Relaxed structures from a DFT study of a free-standing (001) film of 6 cation layers cut from polar orthorhombic (Pca21) Hf0.5Zr0.5O2; polar axis c, Hf and Zr in alternate planes, 1×2 cell, with 3 × (F⁻ added on the positive face and O replaced by F on the negative face) per 53 Å² cell

They can include metastable forms, forms that only their symmetry keeps from distorting, and reference structures, such as a clean host or a free molecule. Many lattices were held, and may come from another functional. Learned potentials proposed many of the starting structures, and made any amorphous part.

A film (6 F, 12 Hf, 45 O and 12 Zr atoms), relaxed in r2SCAN+rVV10:
75
Lattice="5.0381 0 0 -0.0032 10.4978 0 0 0 29.3" pbc="T T F"
F 2.997 1.333 6.978
O 3.305 8.915 7.136
F 3.12 4.14 7.227
O 0.259 6.154 7.711
F 0.311 0.66 7.878
Hf 2.199 10.218 8.124
O 0.827 3.204 8.25
Zr 4.07 2.481 8.404
Zr 4.315 7.763 8.402
Hf 1.634 5.001 8.45
O 0.982 8.755 8.729
O 2.78 6.519 9.371
O 2.687 1.234 9.51
O 3.16 3.883 9.675
O 3.289 9.298 9.67
O 4.944 1.881 10.34
O 0.759 4.709 10.386
O 4.936 7.252 10.516
Zr 1.732 8.109 10.692
Zr 1.638 2.802 10.793
Hf 3.947 5.472 10.941
Hf 4.008 0.201 11.056
O 0.803 9.851 11.24
O 2.431 6.605 12.028
O 2.557 1.397 12.087
O 2.922 4.023 12.168
O 3.026 9.153 12.196
O 0.538 3.274 12.776
O 4.774 5.958 12.853
O 4.736 0.676 13.068
Hf 1.474 5.058 13.338
Hf 1.538 10.327 13.259
Zr 3.805 2.502 13.492
Zr 3.812 7.691 13.519
O 0.614 8.545 13.693
O 2.226 1.281 14.632
O 2.372 6.481 14.607
O 2.712 3.909 14.711
O 2.835 9.266 14.72
O 0.301 4.602 15.28
O 4.57 1.945 15.43
O 4.533 7.22 15.566
Zr 1.335 8.062 15.773
Zr 1.291 2.835 15.909
Hf 3.598 5.421 16.022
Hf 3.599 0.219 16.058
O 0.403 9.845 16.219
O 2.2 1.395 17.177
O 2.027 6.6 17.157
O 2.548 4.03 17.259
O 2.64 9.158 17.258
O 0.17 3.315 17.84
O 4.392 5.962 17.945
O 4.389 0.698 18.063
Hf 1.152 10.32 18.28
Hf 1.092 5.08 18.456
Zr 3.499 2.488 18.577
Zr 3.399 7.7 18.616
O 0.186 8.578 18.774
O 1.881 1.281 19.668
O 1.989 6.485 19.693
O 2.359 3.901 19.789
O 2.379 9.28 19.804
O 4.285 1.909 20.511
O 4.956 4.548 20.467
O 4.214 7.14 20.66
Zr 0.871 8.231 20.936
Zr 1.056 2.706 21.01
Hf 3.195 5.421 20.996
Hf 3.087 0.254 21.156
O 4.862 9.82 21.327
F 1.835 6.719 22.145
O 1.979 1.523 22.238
F 2.302 4.177 22.322
F 2.245 9.254 22.315

A film (6 F, 12 Hf, 45 O and 12 Zr atoms), relaxed in r2SCAN+rVV10:
75
Lattice="5.0381 0 0 -0.0032 10.4978 0 0 0 29.3" pbc="T T F"
F 2.808 6.511 6.979
F 3.165 3.668 7.121
F 3.056 9.355 7.206
O 0.187 0.891 7.767
Hf 1.916 5.138 8.238
O 0.089 5.856 8.153
O 0.782 8.46 8.289
Zr 4.081 7.611 8.411
Zr 4.306 2.492 8.494
Hf 1.625 10.219 8.453
O 1.012 3.377 8.677
O 2.755 1.263 9.381
O 3.221 4.06 9.643
O 2.564 6.516 9.571
O 3.11 9.14 9.678
O 0.734 9.986 10.413
O 4.889 2.02 10.497
O 4.842 7.223 10.459
Zr 1.731 2.851 10.695
Zr 1.594 8.079 10.828
Hf 3.911 0.19 10.94
Hf 3.988 5.456 11.024
O 0.787 4.609 11.172
O 2.413 1.36 12.028
O 2.524 6.64 12.103
O 3.008 3.913 12.182
O 2.895 9.275 12.178
O 4.752 0.717 12.849
O 0.522 8.531 12.827
O 4.721 5.912 13.044
Hf 1.529 5.092 13.247
Hf 1.448 10.319 13.349
Zr 3.798 2.451 13.515
Zr 3.785 7.732 13.487
O 0.601 3.307 13.673
O 2.352 1.245 14.602
O 2.203 6.521 14.646
O 2.817 4.028 14.721
O 2.701 9.156 14.698
O 0.299 9.867 15.299
O 4.55 7.179 15.424
O 4.52 1.981 15.542
Zr 1.314 2.834 15.77
Zr 1.276 8.076 15.901
Hf 3.578 0.173 15.997
Hf 3.567 5.468 16.083
O 0.377 4.607 16.247
O 2.002 1.363 17.141
O 2.179 6.651 17.209
O 2.531 9.282 17.225
O 2.617 3.91 17.269
O 0.14 8.553 17.796
O 4.356 0.722 17.906
O 4.353 5.94 18.125
Hf 1.132 5.085 18.312
Hf 1.059 10.34 18.378
Zr 3.376 2.426 18.62
Zr 3.5 7.753 18.617
O 0.166 3.316 18.774
O 1.917 1.224 19.688
O 1.828 6.537 19.737
O 2.275 9.164 19.691
O 2.372 4.018 19.8
O 4.848 9.73 20.329
O 4.189 7.189 20.609
O 4.178 1.859 20.664
Zr 0.83 2.923 20.905
Hf 3.078 0.099 21.013
Zr 1.025 8.142 21.011
Hf 3.1 5.454 21.105
O 4.848 4.571 21.263
F 1.801 1.518 22.145
O 2.087 9.349 22.188
F 2.205 4.06 22.313
F 1.914 6.659 22.321

A film (6 F, 12 Hf, 45 O and 12 Zr atoms), relaxed in r2SCAN+rVV10:
75
Lattice="5.0381 0 0 -0.0032 10.4978 0 0 0 29.4" pbc="T T F"
F 2.964 1.332 6.994
F 3.09 4.144 7.241
O 3.273 8.916 7.152
O 0.228 6.155 7.714
F 0.279 0.657 7.89
Hf 2.166 10.217 8.14
O 0.789 3.206 8.241
Zr 4.036 2.48 8.415
Zr 4.283 7.758 8.413
Hf 1.598 4.998 8.459
O 0.949 8.752 8.738
O 2.745 6.514 9.387
O 2.653 1.23 9.527
O 3.121 3.878 9.691
O 3.253 9.29 9.691
O 4.916 1.876 10.341
O 0.717 4.703 10.391
O 4.907 7.244 10.515
Zr 1.699 8.105 10.703
Zr 1.603 2.804 10.81
Hf 3.91 5.473 10.953
Hf 3.977 0.202 11.066
O 0.769 9.838 11.251
O 2.522 1.399 12.103
O 2.395 6.611 12.054
O 2.887 4.029 12.191
O 2.991 9.16 12.233
O 0.5 3.275 12.774
O 4.745 5.98 12.852
O 4.715 0.689 13.042
Hf 1.503 10.326 13.271
Hf 1.429 5.056 13.36
Zr 3.772 2.494 13.5
Zr 3.765 7.682 13.549
O 0.559 8.574 13.743
O 2.182 1.26 14.656
O 2.675 3.893 14.744
O 2.325 6.469 14.652
O 2.779 9.257 14.799
O 0.248 4.597 15.214
O 4.542 1.875 15.4
O 4.506 7.187 15.539
Zr 1.273 8.075 15.812
Zr 1.234 2.822 15.903
Hf 3.578 5.408 16.034
Hf 3.514 0.238 16.129
O 0.297 9.8 16.342
O 2.119 1.416 17.223
O 1.94 6.627 17.231
O 2.484 4.062 17.321
O 2.537 9.161 17.408
O 0.044 3.367 17.6
O 4.348 6.073 17.916
O 4.326 0.786 18.099
Hf 1.047 10.337 18.362
Hf 0.985 5.048 18.45
Zr 3.482 2.589 18.624
Zr 3.209 7.618 18.724
O 4.978 8.68 18.974
O 1.751 1.266 19.73
O 1.862 6.35 19.845
O 2.136 3.77 19.888
O 4.649 4.264 19.893
O 2.201 9.228 20.068
O 4.208 1.798 20.55
O 4.132 6.881 20.717
Hf 3.236 5.131 21.028
Zr 0.565 8.195 21
Hf 2.996 0.343 21.16
Zr 0.837 2.752 21.21
O 4.575 9.697 21.709
O 1.851 1.462 22.315
F 4.306 3.896 22.339
F 1.737 4.458 22.26
F 1.73 7.45 22.406
